Relaxed crystal structures

SrSnO2 (P4/nmm), relaxed in r2SCAN:
{"group": "P4/nmm", "origin": 2, "cell": {"a": 3.654, "c": 13.688}, "sites": [["Sr", "2c", 0.25, 0.25, 0.4077], ["Sn", "2c", 0.25, 0.25, 0.9117], ["O", "2a", 0.75, 0.25, 0], ["O", "2c", 0.25, 0.25, 0.5849]]}

SrSnO2 (P4/nmm), relaxed in r2SCAN:
{"group": "P4/nmm", "origin": 2, "cell": {"a": 4.062, "c": 79.964}, "sites": [["Sn", "2c", 0.25, 0.25, 0.0394], ["Sn", "2c", 0.75, 0.75, 0.1183], ["Sn", "2c", 0.25, 0.25, 0.1972], ["Sn", "2c", 0.75, 0.75, 0.276], ["Sn", "2c", 0.25, 0.25, 0.3548], ["O", "4f", 0.75, 0.25, 0.0394], ["O", "4f", 0.75, 0.25, 0.1183], ["O", "4f", 0.75, 0.25, 0.1972], ["O", "4f", 0.75, 0.25, 0.276], ["O", "4f", 0.75, 0.25, 0.355], ["O", "2c", 0.25, 0.25, 0.0137], ["O", "2c", 0.25, 0.25, 0.0652], ["O", "2c", 0.75, 0.75, 0.0925], ["O", "2c", 0.75, 0.75, 0.1441], ["O", "2c", 0.25, 0.25, 0.1714], ["O", "2c", 0.25, 0.25, 0.2229], ["O", "2c", 0.75, 0.75, 0.2503], ["O", "2c", 0.75, 0.75, 0.3018], ["O", "2c", 0.25, 0.25, 0.3291], ["O", "2c", 0.25, 0.25, 0.3805], ["Sr", "2c", 0.75, 0.75, 0.0164], ["Sr", "2c", 0.75, 0.75, 0.0625], ["Sr", "2c", 0.25, 0.25, 0.0952], ["Sr", "2c", 0.25, 0.25, 0.1414], ["Sr", "2c", 0.75, 0.75, 0.1741], ["Sr", "2c", 0.75, 0.75, 0.2202], ["Sr", "2c", 0.25, 0.25, 0.253], ["Sr", "2c", 0.25, 0.25, 0.2991], ["Sr", "2c", 0.75, 0.75, 0.3319], ["Sr", "2c", 0.75, 0.75, 0.3787], ["Sn", "2c", 0.25, 0.25, 0.4106], ["Sn", "2c", 0.75, 0.75, 0.4251], ["Sn", "2c", 0.25, 0.25, 0.451], ["Sn", "2c", 0.75, 0.75, 0.4659], ["Sn", "2c", 0.25, 0.25, 0.4931]]}

SrSnO2 (P21/c), relaxed in r2SCAN:
{"group": "P2_1/c", "cell": {"a": 7.234, "b": 7.039, "c": 5.842, "beta": 88.74}, "sites": [["Sr", "4e", 0.1277, -0.07, 0.2402], ["Sn", "4e", 0.3633, 0.1071, 0.7575], ["O", "4e", 0.1687, -0.0956, 0.8079], ["O", "4e", 0.2116, 0.2218, 0.492]]}

SrSnO2 (Pbca), relaxed in r2SCAN:
{"group": "Pbca", "cell": {"a": 14.427, "b": 7.061, "c": 5.836}, "sites": [["Sr", "8c", 0.0634, -0.0724, 0.2443], ["Sn", "8c", 0.1814, 0.1086, 0.7668], ["O", "8c", 0.0847, -0.0947, 0.8144], ["O", "8c", 0.1049, 0.2195, 0.4954]]}

SrSnO2 (Pca21), relaxed in r2SCAN:
{"group": "Pca2_1", "cell": {"a": 6.966, "b": 7.278, "c": 5.854}, "sites": [["Sr", "4a", -0.0623, 0.1299, 0.2443], ["Sn", "4a", 0.1021, 0.3657, 0.773], ["O", "4a", -0.0985, 0.1668, 0.8098], ["O", "4a", 0.2328, 0.2179, 0.5125]]}

SrSnO2 (Pbca), relaxed in r2SCAN+rVV10:
{"group": "Pbca", "cell": {"a": 14.257, "b": 7.056, "c": 5.773}, "sites": [["Sr", "8c", 0.0632, -0.0728, 0.2464], ["Sn", "8c", 0.1831, 0.1086, 0.7668], ["O", "8c", 0.0857, -0.0955, 0.8112], ["O", "8c", 0.1045, 0.2219, 0.4967]]}
